Relaxed structures from a DFT study of a C dangling bond (backed by three Si) near the interface of Al2O3 on 4H-SiC(0001)

They can include metastable forms and reference structures, such as a clean host or a free molecule. Learned potentials proposed many of the starting structures, and made any amorphous part.

A reaction's end (Al50C75H5O81Si75, charge +1), relaxed in r2SCAN:
286
Lattice="11.0974 0 0 -0.4268 11.0892 0 0.2194 0.2714 24.2736" pbc="T T T"
C 8.154 0.771 0.106
C 10.304 3.064 0.205
C 7.261 3.766 0.231
C 4.272 4.409 0.191
C 6.467 6.642 0.21
C 0.424 8.192 0.203
C 5.565 9.611 0.175
C 0.04 0.074 0.289
C 5.155 1.5 0.335
C 3.417 7.496 0.279
C 8.66 8.898 0.255
C 2.573 10.458 0.285
C 2.194 2.318 0.374
C 1.279 5.221 0.377
C 9.444 5.968 0.423
Si 6.463 0.239 0.808
Si 8.602 2.466 0.757
Si 4.722 6.177 0.776
Si 6.874 8.393 0.789
Si 0.441 1.818 0.887
Si 7.722 5.497 0.937
Si 1.689 7.003 0.869
Si 3.905 9.19 0.908
Si 0.857 9.881 0.884
Si 8.986 10.66 0.856
Si 3.461 1.048 0.993
Si 5.511 3.219 0.953
Si 2.612 4.036 1.011
Si 10.687 4.729 1.048
Si 9.903 7.692 0.987
C 6.45 0.283 2.725
C 8.564 2.523 2.688
C 4.72 6.212 2.709
C 6.888 8.426 2.71
C 3.451 1.046 2.833
C 0.471 1.794 2.776
C 5.577 3.255 2.799
C 7.712 5.465 2.798
C 1.734 6.955 2.774
C 9.865 7.696 2.839
C 3.873 9.192 2.779
C 0.896 9.913 2.775
C 9.003 10.657 2.751
C 2.599 4.011 2.853
C 10.699 4.73 2.876
Si 1.734 0.543 3.426
Si 9.847 1.294 3.385
Si 6.875 2.007 3.38
Si 8.981 4.227 3.432
Si 5.997 4.995 3.411
Si 3.028 5.749 3.423
Si 8.146 7.203 3.418
Si 5.168 7.938 3.366
Si 2.169 8.68 3.417
Si 10.283 9.431 3.422
Si 7.298 10.149 3.382
Si 4.324 10.896 3.422
Si 3.877 2.771 3.464
Si 0.89 3.501 3.466
Si 0.044 6.469 3.464
C 1.742 0.546 5.309
C 9.85 1.296 5.285
C 6.87 2.019 5.279
C 3.884 2.767 5.332
C 0.896 3.502 5.336
C 8.991 4.235 5.314
C 6.006 4.989 5.297
C 3.03 5.733 5.312
C 0.043 6.463 5.336
C 8.144 7.202 5.303
C 5.163 7.939 5.273
C 2.174 8.678 5.306
C 10.284 9.431 5.305
C 7.295 10.151 5.279
C 4.312 10.898 5.304
Si 6.446 0.293 5.923
Si 3.453 1.036 5.939
Si 0.463 1.776 5.941
Si 8.566 2.514 5.935
Si 5.599 3.261 5.931
Si 7.716 5.479 5.934
Si 4.736 6.224 5.936
Si 9.854 7.703 5.936
Si 6.864 8.433 5.927
Si 3.885 9.169 5.93
Si 0.895 9.909 5.939
Si 8.997 10.657 5.922
Si 2.604 4.005 5.951
Si 10.705 4.734 5.952
Si 1.75 6.957 5.953
C 6.438 0.292 7.804
C 3.456 1.039 7.816
C 0.47 1.773 7.821
C 8.564 2.516 7.819
C 5.604 3.265 7.812
C 2.607 3.999 7.829
C 10.708 4.732 7.83
C 7.727 5.484 7.811
C 4.74 6.221 7.821
C 1.751 6.947 7.833
C 9.856 7.704 7.81
C 6.863 8.433 7.812
C 3.881 9.171 7.822
C 0.9 9.901 7.819
C 8.998 10.658 7.804
Si 8.133 0.786 8.446
Si 5.169 1.536 8.434
Si 10.276 2.999 8.445
Si 4.32 4.494 8.45
Si 8.569 8.93 8.446
Si 10.715 11.13 8.441
Si 2.183 2.272 8.454
Si 7.306 3.775 8.464
Si 1.321 5.222 8.467
Si 9.432 5.984 8.453
Si 6.451 6.707 8.466
Si 3.457 7.447 8.464
Si 0.466 8.175 8.46
Si 5.588 9.659 8.467
Si 2.602 10.409 8.461
C 8.113 0.781 10.34
C 5.17 1.549 10.303
C 10.265 2.986 10.325
C 4.322 4.486 10.342
C 9.45 6 10.323
C 8.566 8.937 10.323
C 10.72 11.116 10.323
C 2.191 2.277 10.363
C 7.317 3.796 10.376
C 1.322 5.203 10.369
C 6.459 6.701 10.351
C 3.449 7.44 10.36
C 0.476 8.162 10.352
C 5.578 9.653 10.372
C 2.604 10.421 10.364
Si 0.468 1.76 10.911
Si 8.549 2.502 10.905
Si 5.616 3.266 10.929
Si 8.991 10.655 10.916
Si 6.399 0.293 10.986
Si 3.482 1.063 10.966
Si 2.618 4.001 10.954
Si 10.685 4.727 10.951
Si 7.78 5.539 11.044
Si 4.756 6.217 10.958
Si 1.744 6.917 10.973
Si 9.851 7.721 10.968
Si 6.867 8.422 11.007
Si 3.87 9.162 10.966
Si 0.9 9.883 10.959
H 0.497 1.711 12.386
H 4.721 6.189 12.45
O 10.584 4.671 12.535
O 9.072 10.737 12.55
O 6.178 0.345 12.618
O 3.629 1.153 12.644
O 8.432 2.446 12.567
O 5.608 3.197 12.599
O 2.77 4.014 12.634
O 1.828 6.869 12.637
O 9.742 7.898 12.622
O 6.904 8.288 12.606
O 3.748 9.251 12.62
O 0.884 9.69 12.605
O 8.002 5.7 12.677
Al 4.246 10.828 13.478
Al 4.013 2.907 13.564
Al 8.112 7.433 13.562
Al 9.353 4.117 13.662
Al 2.01 8.486 13.676
Al 10.167 9.441 13.692
Al 9.568 1.055 13.753
Al 6.904 2.365 13.755
Al 2.554 5.432 13.925
O 10.325 2.632 14.14
O 10.487 11.13 14.413
O 7.966 1.032 14.608
O 5.148 1.958 14.636
O 7.737 3.772 14.599
O 8.695 8.921 14.619
O 2.717 10.151 14.605
O 3.938 4.403 14.725
O 2.881 7.094 14.727
O 0.469 8.75 14.771
O 2.042 1.699 14.879
Al 1.105 11.074 14.858
O 1.269 4.564 14.96
Al 0.709 2.818 15.051
O 9.761 5.244 15.053
O 5.15 10.475 15.144
O 7.62 6.829 15.245
Al 7.942 5.144 15.726
Al 6.695 11.177 15.776
Al 0.14 5.503 15.972
Al 3.823 9.621 16.066
Al 4.752 1.372 16.237
Al 8.15 8.386 16.217
Al 4.449 4.401 16.407
Al 2.849 7.167 16.483
O 10.962 2.395 16.635
O 0.983 6.892 16.638
Al 0.38 8.617 16.59
O 0.597 10.677 16.606
O 6.237 4.395 16.764
O 4.541 8.01 16.817
O 6.407 1.376 16.898
O 2.318 8.885 16.853
O 7.367 10.01 16.903
O 3.472 11.129 17.036
O 4.067 2.777 17.121
O 9.708 8.461 17.147
O 8.881 5.057 17.32
O 3.266 5.54 17.261
Al 0.237 0.935 17.535
O 0.343 4.709 17.634
Al 6.86 2.949 17.671
Al 10.039 3.571 17.747
O 7.302 7.441 17.725
Al 1.92 10.442 17.855
O 8.534 2.612 18.079
Al 5.636 7.78 18.19
Al 8.666 6.479 18.348
O 1.835 1.107 18.379
Al 1.884 5.173 18.392
Al 3.284 2.111 18.549
O 9.668 11.22 18.537
O 0.584 9.081 18.617
Al 7.117 10.31 18.681
O 5.545 9.474 18.893
Al 9.902 9.091 18.958
O 10.622 2.633 19.25
O 2.396 3.557 19.178
Al 9.16 1.458 19.389
O 6.187 3.456 19.357
O 9.842 7.251 19.407
O 2.697 9.999 19.353
O 4.6 1.188 19.471
O 5.372 6.455 19.51
O 7.365 0.809 19.565
O 8.192 9.304 19.608
O 1.708 6.434 19.672
Al 4.308 10.47 19.662
O 8.17 5.501 19.77
Al 1.78 8.425 19.827
Al 6.497 5.12 19.905
Al 1.036 2.819 20.078
Al 5.933 2.027 20.424
O 3.373 8.122 20.615
Al 9.484 6.307 20.899
O 1.532 1.355 21.034
Al 4.433 6.89 21.04
O 10.211 9.691 20.953
O 9.628 1.143 21.196
O 0.747 4.16 21.18
Al 1.539 5.811 21.409
Al 8.524 9.179 21.397
O 4.514 10.324 21.431
Al 11.176 0.25 21.479
O 1.369 9.111 21.519
O 4.45 2.541 21.618
O 3.457 5.462 21.605
O -0.04 6.846 21.727
O 8.315 7.385 21.709
O 7.247 2.325 21.777
O 6.533 5.122 21.77
O 5.74 7.864 21.842
O 9.349 4.68 21.991
Al 3.028 9.332 22.038
O 7.266 10.337 21.965
Al 2.998 1.427 22.115
Al 7.802 3.924 22.316
Al 8.278 0.901 22.368
Al 0.001 8.529 22.521
Al 5.745 9.585 22.482
Al 3.931 4.043 22.616
Al 6.909 6.789 22.552
Al 10.931 4.164 22.723
O 2.762 10.956 23.039
O 0.381 0.363 23.14
O 3.533 8.047 23.128
O 9.362 9.149 23.117
O 2.602 2.802 23.173
O 1.261 5.246 23.216
H 5.349 1.81 23.515
H 9.707 6.283 23.608
H 6.735 4.294 23.731

A reaction's end (Al50C75H5O81Si75, charge +1), relaxed in r2SCAN:
286
Lattice="11.0974 0 0 -0.4268 11.0892 0 0.2194 0.2714 24.2736" pbc="T T T"
C 8.187 0.829 0.134
C 0.475 8.283 0.143
C 10.36 3.14 0.209
C 7.343 3.797 0.18
C 4.316 4.498 0.167
C 6.491 6.732 0.163
C 0.067 0.148 0.286
C 1.324 5.315 0.345
C 3.522 7.624 0.342
C 8.695 8.97 0.257
C 5.591 9.761 0.338
C 2.606 10.563 0.332
C 5.21 1.578 0.358
C 2.24 2.4 0.376
C 9.49 6.041 0.392
Si 8.64 2.578 0.778
Si 4.779 6.244 0.776
Si 1.739 7.095 0.822
Si 6.944 8.452 0.783
Si 6.543 0.409 0.948
Si 0.483 1.896 0.878
Si 5.642 3.34 0.853
Si 7.758 5.51 0.863
Si 0.884 9.971 0.886
Si 9.023 10.737 0.873
Si 3.514 1.154 1.015
Si 2.663 4.123 0.983
Si 10.737 4.805 1.034
Si 9.949 7.757 0.963
Si 3.898 9.309 1.013
C 8.624 2.581 2.716
C 4.763 6.287 2.705
C 1.787 7.041 2.741
C 6.915 8.505 2.697
C 6.498 0.38 2.804
C 3.495 1.129 2.849
C 0.513 1.861 2.772
C 5.63 3.336 2.756
C 2.64 4.09 2.832
C 7.753 5.535 2.756
C 9.911 7.766 2.817
C 3.913 9.289 2.845
C 0.934 9.983 2.776
C 9.043 10.722 2.763
C 10.745 4.804 2.862
Si 1.774 0.619 3.427
Si 9.892 1.362 3.397
Si 6.924 2.113 3.403
Si 3.934 2.861 3.445
Si 9.023 4.298 3.417
Si 6.044 5.06 3.39
Si 3.068 5.82 3.408
Si 0.091 6.539 3.443
Si 8.184 7.262 3.391
Si 5.204 8.007 3.377
Si 2.202 8.754 3.432
Si 10.321 9.497 3.421
Si 7.344 10.22 3.402
Si 0.933 3.57 3.453
Si 4.361 10.992 3.466
C 1.777 0.607 5.309
C 9.887 1.354 5.294
C 6.905 2.094 5.295
C 3.922 2.837 5.322
C 0.932 3.562 5.327
C 9.027 4.301 5.304
C 6.042 5.053 5.285
C 3.063 5.799 5.301
C 0.082 6.526 5.32
C 8.178 7.263 5.284
C 5.198 8.002 5.277
C 2.204 8.739 5.314
C 10.318 9.489 5.303
C 7.33 10.211 5.29
C 4.346 10.969 5.331
Si 6.483 0.362 5.931
Si 3.485 1.107 5.941
Si 0.498 1.836 5.939
Si 8.604 2.58 5.935
Si 5.631 3.329 5.933
Si 2.638 4.068 5.942
Si 10.74 4.795 5.939
Si 7.75 5.538 5.923
Si 4.769 6.282 5.929
Si 9.887 7.759 5.925
Si 6.899 8.49 5.926
Si 3.918 9.232 5.936
Si 0.926 9.97 5.94
Si 9.034 10.715 5.926
Si 1.783 7.015 5.951
C 6.469 0.347 7.808
C 3.481 1.094 7.816
C 0.498 1.824 7.818
C 8.593 2.569 7.818
C 5.628 3.32 7.815
C 2.633 4.052 7.824
C 10.735 4.783 7.819
C 7.753 5.533 7.804
C 4.764 6.271 7.814
C 1.777 6.997 7.831
C 9.881 7.75 7.799
C 6.89 8.482 7.808
C 3.91 9.222 7.824
C 0.926 9.953 7.817
C 9.028 10.706 7.806
Si 8.163 0.836 8.444
Si 5.194 1.587 8.431
Si 2.207 2.323 8.45
Si 10.304 3.049 8.439
Si 9.457 6.028 8.447
Si 8.595 8.975 8.439
Si 10.742 11.18 8.443
Si 7.33 3.823 8.462
Si 4.343 4.544 8.45
Si 1.343 5.269 8.464
Si 6.474 6.754 8.457
Si 3.483 7.496 8.462
Si 0.489 8.225 8.451
Si 5.618 9.712 8.465
Si 2.627 10.457 8.456
C 8.138 0.818 10.337
C 5.187 1.587 10.3
C 10.287 3.021 10.315
C 4.339 4.527 10.346
C 9.466 6.029 10.32
C 6.474 6.74 10.338
C 0.489 8.204 10.34
C 8.584 8.97 10.313
C 10.741 11.155 10.327
C 2.209 2.316 10.354
C 7.333 3.827 10.38
C 1.333 5.239 10.369
C 3.469 7.484 10.357
C 5.605 9.701 10.37
C 2.621 10.457 10.355
Si 3.494 1.094 10.948
Si 0.488 1.8 10.911
Si 8.575 2.534 10.899
Si 5.628 3.3 10.934
Si 2.633 4.036 10.946
Si 9.011 10.683 10.906
Si 6.424 0.341 10.981
Si 10.694 4.754 10.959
Si 7.787 5.572 11.032
Si 4.774 6.26 10.958
Si 1.757 6.959 10.955
Si 9.864 7.75 10.954
Si 6.884 8.457 10.999
Si 3.897 9.207 10.962
Si 0.92 9.917 10.961
H 0.516 1.758 12.387
H 4.747 6.231 12.448
O 10.556 4.64 12.542
O 9.074 10.727 12.544
O 6.217 0.438 12.628
O 3.622 1.165 12.627
O 8.463 2.445 12.565
O 5.606 3.187 12.607
O 2.773 4.012 12.627
O 1.805 6.901 12.609
O 9.737 7.896 12.606
O 6.909 8.313 12.597
O 3.808 9.309 12.607
O 0.902 9.715 12.607
O 7.968 5.72 12.662
Al 4.019 2.864 13.547
Al 8.084 7.399 13.545
Al 4.26 10.871 13.49
Al 6.888 2.265 13.708
Al 9.343 4.017 13.662
Al 1.974 8.442 13.665
Al 10.121 9.405 13.679
Al 9.562 1 13.78
Al 2.534 5.336 13.953
O 10.321 2.563 14.189
O 10.447 11.062 14.45
O 7.956 0.973 14.612
O 5.085 1.834 14.625
O 7.7 3.696 14.576
O 8.663 8.871 14.613
O 2.701 10.072 14.608
O 3.911 4.3 14.738
O 2.841 6.993 14.71
O 0.434 8.7 14.728
O 2.016 1.57 14.928
Al 1.071 10.953 14.865
O 1.243 4.454 14.975
O 9.717 5.158 15.049
Al 0.704 2.7 15.109
O 5.126 10.424 15.149
O 7.604 6.765 15.229
Al 7.913 5.065 15.696
Al 6.677 11.119 15.777
Al 0.089 5.396 15.959
Al 3.792 9.511 16.037
Al 4.704 1.238 16.247
Al 8.125 8.317 16.205
Al 4.398 4.265 16.422
Al 2.792 7.056 16.465
Al 0.324 8.527 16.532
O 0.91 6.8 16.589
O 0.575 10.529 16.615
O 10.977 2.258 16.704
O 6.177 4.286 16.762
O 4.496 7.912 16.763
O 2.255 8.757 16.794
O 6.367 1.293 16.903
O 7.34 9.941 16.895
O 3.991 2.635 17.133
O 9.678 8.413 17.131
O 3.483 10.961 17.105
O 3.207 5.421 17.224
O 8.807 4.929 17.32
Al 0.241 0.77 17.565
O 0.277 4.611 17.616
Al 6.838 2.864 17.674
O 7.265 7.361 17.689
Al 10.003 3.446 17.775
Al 1.9 10.213 17.89
O 8.504 2.483 18.097
Al 5.599 7.693 18.117
Al 1.836 5.042 18.349
Al 8.58 6.358 18.336
O 1.84 0.852 18.443
Al 3.206 1.971 18.573
O 9.635 11.118 18.558
O 0.523 9.016 18.674
Al 7.072 10.234 18.666
O 5.522 9.365 18.861
Al 9.827 9.007 18.959
O 2.306 3.431 19.147
O 10.562 2.577 19.332
O 6.127 3.357 19.34
O 2.808 9.502 19.277
Al 9.14 1.349 19.44
O 5.214 6.372 19.412
O 9.775 7.146 19.36
O 4.522 1.064 19.516
O 7.305 0.711 19.589
O 1.732 6.353 19.556
O 8.111 9.221 19.61
Al 4.262 10.361 19.579
O 8.032 5.479 19.773
Al 6.382 5.028 19.909
Al 1.607 8.271 19.897
Al 0.962 2.839 20.168
Al 5.93 1.939 20.436
Al 9.417 6.274 20.89
Al 4.245 6.76 20.905
O 10.107 9.545 20.938
O 1.533 1.378 21.055
O 9.604 0.92 21.207
O 0.715 4.244 21.177
O 2.789 7.724 21.22
O 4.367 10.082 21.333
Al 1.604 5.892 21.397
Al 8.415 9.131 21.407
O 3.464 5.29 21.516
O 1.23 9.554 21.505
Al 10.845 11.173 21.471
O 4.489 2.479 21.627
O 0.009 6.978 21.594
O 8.247 7.342 21.726
O 5.602 7.623 21.694
O 7.254 2.257 21.777
O 6.42 5.009 21.762
O 9.289 4.709 21.987
Al 2.989 1.48 22.128
Al 2.858 9.409 22.139
O 7.074 10.178 22.05
Al 8.24 0.813 22.386
Al 5.519 9.263 22.397
Al 7.707 3.891 22.476
Al 6.829 6.657 22.506
Al -0.07 8.607 22.462
Al 4.053 4.021 22.611
Al 10.899 4.261 22.72
O 0.372 0.411 23.137
O 9.327 9.195 23.112
O 2.832 11.051 23.087
O 2.65 2.871 23.173
O 1.244 5.373 23.19
O 3.926 8.559 23.286
H 5.438 1.801 23.538
H 9.757 6.353 23.577
H 5.666 10.575 23.664

A reaction's end (Al50C75H5O81Si75, charge +1), relaxed in r2SCAN:
286
Lattice="11.0974 0 0 -0.4268 11.0892 0 0.2194 0.2714 24.2736" pbc="T T T"
C 8.195 0.801 0.105
C 0.462 8.253 0.149
C 5.162 1.343 0.167
C 10.345 3.113 0.19
C 7.336 3.762 0.177
C 4.295 4.47 0.163
C 6.494 6.678 0.188
C 5.608 9.627 0.23
C 0.067 0.116 0.275
C 1.309 5.288 0.344
C 3.469 7.582 0.34
C 8.68 8.933 0.262
C 2.608 10.53 0.33
C 2.226 2.385 0.357
C 9.485 6.01 0.392
Si 6.552 0.224 0.82
Si 8.634 2.527 0.771
Si 4.763 6.248 0.774
Si 1.718 7.064 0.84
Si 6.91 8.414 0.802
Si 0.467 1.866 0.863
Si 5.666 3.503 0.897
Si 7.761 5.495 0.874
Si 0.884 9.934 0.882
Si 9.021 10.698 0.857
Si 3.466 1.125 1.006
Si 2.637 4.098 0.986
Si 10.726 4.771 1.028
Si 9.938 7.732 0.962
Si 3.946 9.259 0.968
C 6.489 0.32 2.723
C 8.621 2.542 2.701
C 5.618 3.279 2.727
C 4.754 6.253 2.702
C 6.924 8.451 2.718
C 3.495 1.098 2.83
C 0.508 1.828 2.759
C 2.63 4.059 2.828
C 7.752 5.494 2.761
C 1.772 7.003 2.751
C 9.905 7.729 2.818
C 3.91 9.247 2.82
C 0.929 9.95 2.769
C 9.038 10.686 2.751
C 10.736 4.768 2.858
Si 1.767 0.583 3.414
Si 9.888 1.321 3.385
Si 6.927 2.04 3.358
Si 3.913 2.823 3.435
Si 0.922 3.536 3.448
Si 9.018 4.256 3.415
Si 6.043 5.039 3.387
Si 3.058 5.791 3.408
Si 0.082 6.504 3.446
Si 8.185 7.227 3.4
Si 5.204 7.979 3.373
Si 2.202 8.721 3.419
Si 10.316 9.461 3.414
Si 7.337 10.177 3.381
Si 4.365 10.944 3.431
C 1.775 0.576 5.296
C 9.885 1.32 5.281
C 6.898 2.052 5.259
C 3.918 2.804 5.306
C 0.927 3.529 5.319
C 9.023 4.263 5.298
C 6.037 5.013 5.273
C 3.058 5.765 5.296
C 0.075 6.491 5.319
C 8.177 7.226 5.288
C 5.193 7.966 5.272
C 2.201 8.707 5.304
C 10.313 9.456 5.296
C 7.324 10.18 5.274
C 4.343 10.935 5.305
Si 6.477 0.325 5.914
Si 3.483 1.071 5.926
Si 0.494 1.803 5.93
Si 8.597 2.542 5.919
Si 5.629 3.288 5.916
Si 2.633 4.036 5.934
Si 10.736 4.761 5.935
Si 7.749 5.503 5.918
Si 4.763 6.249 5.922
Si 1.778 6.985 5.943
Si 9.884 7.726 5.924
Si 6.896 8.457 5.917
Si 3.913 9.2 5.923
Si 0.922 9.937 5.93
Si 9.028 10.682 5.915
C 6.464 0.317 7.793
C 3.479 1.064 7.801
C 0.495 1.794 7.808
C 8.587 2.536 7.803
C 5.627 3.287 7.797
C 2.631 4.021 7.813
C 10.731 4.752 7.813
C 7.749 5.502 7.796
C 4.763 6.239 7.805
C 1.774 6.967 7.822
C 9.88 7.722 7.796
C 6.887 8.453 7.799
C 3.906 9.194 7.812
C 0.923 9.924 7.808
C 9.023 10.677 7.796
Si 8.158 0.806 8.434
Si 5.191 1.557 8.42
Si 2.205 2.293 8.44
Si 10.298 3.018 8.429
Si 4.342 4.513 8.437
Si 9.454 6.001 8.44
Si 6.473 6.726 8.45
Si 0.487 8.196 8.445
Si 8.592 8.948 8.433
Si 2.625 10.429 8.446
Si 10.738 11.15 8.432
Si 7.327 3.792 8.451
Si 1.341 5.24 8.454
Si 3.481 7.467 8.451
Si 5.614 9.682 8.455
C 8.133 0.793 10.327
C 5.186 1.562 10.289
C 2.207 2.29 10.345
C 10.282 2.996 10.306
C 4.338 4.5 10.331
C 9.465 6.008 10.31
C 6.474 6.715 10.33
C 3.467 7.456 10.346
C 0.49 8.177 10.334
C 8.583 8.947 10.307
C 2.62 10.433 10.345
C 10.738 11.13 10.315
C 7.331 3.804 10.366
C 1.334 5.214 10.357
C 5.6 9.673 10.359
Si 3.495 1.072 10.944
Si 0.485 1.775 10.9
Si 8.569 2.512 10.892
Si 5.628 3.275 10.921
Si 2.632 4.011 10.937
Si 10.694 4.732 10.945
Si 4.773 6.232 10.946
Si 9.864 7.729 10.949
Si 0.918 9.894 10.948
Si 9.008 10.662 10.899
Si 6.418 0.312 10.973
Si 7.789 5.549 11.025
Si 1.757 6.931 10.95
Si 6.882 8.433 10.991
Si 3.892 9.179 10.951
H 0.512 1.734 12.376
H 4.743 6.202 12.436
O 10.567 4.637 12.527
O 9.074 10.723 12.535
O 6.201 0.391 12.613
O 3.628 1.149 12.622
O 8.453 2.438 12.556
O 5.606 3.18 12.592
O 2.775 4.003 12.616
O 1.818 6.874 12.608
O 9.741 7.887 12.601
O 6.908 8.293 12.588
O 3.788 9.272 12.599
O 0.901 9.695 12.591
O 7.984 5.703 12.655
Al 4.015 2.871 13.546
Al 8.096 7.402 13.541
Al 4.254 10.839 13.473
Al 6.89 2.296 13.72
Al 9.343 4.046 13.651
Al 1.988 8.449 13.658
Al 10.138 9.412 13.672
Al 9.564 1.014 13.762
Al 2.541 5.367 13.927
O 10.321 2.582 14.166
O 10.466 11.081 14.421
O 7.957 0.989 14.6
O 5.112 1.88 14.625
O 7.71 3.718 14.571
O 8.673 8.883 14.601
O 2.707 10.096 14.59
O 3.918 4.331 14.72
O 2.857 7.026 14.704
O 0.444 8.709 14.724
O 2.031 1.616 14.894
O 1.249 4.491 14.948
Al 1.087 10.996 14.853
O 9.725 5.185 15.035
Al 0.708 2.738 15.08
O 5.131 10.438 15.133
O 7.606 6.783 15.222
Al 7.917 5.089 15.696
Al 6.677 11.14 15.766
Al 0.103 5.433 15.941
Al 3.799 9.547 16.036
Al 4.716 1.283 16.238
Al 8.129 8.341 16.198
Al 4.412 4.306 16.404
Al 2.807 7.091 16.46
Al 0.336 8.558 16.532
O 0.927 6.831 16.586
O 0.589 10.574 16.597
O 10.982 2.291 16.672
O 6.193 4.319 16.749
O 4.506 7.951 16.776
O 2.267 8.795 16.793
O 6.377 1.321 16.896
O 7.339 9.965 16.886
O 4.009 2.679 17.124
O 9.685 8.442 17.119
O 3.475 11.015 17.068
O 3.225 5.456 17.219
O 8.825 4.968 17.308
Al 0.249 0.814 17.549
O 0.296 4.636 17.588
Al 6.844 2.897 17.67
Al 10.016 3.483 17.747
O 7.267 7.386 17.685
Al 1.915 10.271 17.873
O 8.515 2.526 18.078
Al 5.609 7.744 18.137
Al 1.843 5.077 18.337
Al 8.589 6.388 18.332
O 1.846 0.907 18.427
O 9.644 11.155 18.539
Al 3.225 2.01 18.561
O 0.529 9.055 18.652
Al 7.075 10.282 18.658
Al 9.831 9.038 18.944
O 5.524 9.418 18.872
O 2.326 3.468 19.144
O 10.585 2.609 19.292
O 6.132 3.407 19.339
O 2.809 9.588 19.273
Al 9.158 1.394 19.417
O 9.781 7.181 19.355
O 4.539 1.102 19.513
O 1.697 6.376 19.544
O 5.247 6.448 19.465
O 7.32 0.769 19.57
O 8.117 9.255 19.582
Al 4.278 10.398 19.634
O 8.052 5.495 19.766
Al 6.393 5.08 19.915
Al 1.626 8.318 19.864
Al 0.976 2.855 20.144
Al 5.946 1.979 20.424
Al 9.425 6.305 20.884
O 10.097 9.578 20.933
O 1.535 1.392 21.046
Al 4.305 6.857 20.979
O 2.823 7.783 21.133
O 9.639 0.995 21.181
O 0.725 4.252 21.167
Al 1.6 5.916 21.372
Al 8.403 9.165 21.385
O 4.374 10.149 21.389
O 3.477 5.367 21.543
O 1.225 9.554 21.496
Al 10.846 11.192 21.453
O 4.485 2.512 21.627
O 0.002 6.982 21.605
O 8.244 7.372 21.701
O 7.258 2.308 21.776
O 6.426 5.078 21.769
O 5.62 7.772 21.783
O 9.294 4.732 21.988
O 7.123 10.288 21.982
Al 2.988 1.482 22.112
Al 2.859 9.407 22.132
Al 8.269 0.852 22.354
Al 7.711 3.943 22.452
Al 6.828 6.74 22.517
Al -0.079 8.619 22.461
Al 4.019 4.043 22.584
Al 5.575 9.47 22.553
Al 10.903 4.259 22.705
O 0.348 0.376 23.128
O 9.311 9.168 23.113
O 2.788 11.053 23.093
O 2.635 2.872 23.162
O 1.242 5.364 23.186
O 3.775 8.456 23.284
H 5.136 1.076 23.513
H 9.746 6.329 23.577
H 5.791 2.459 23.854
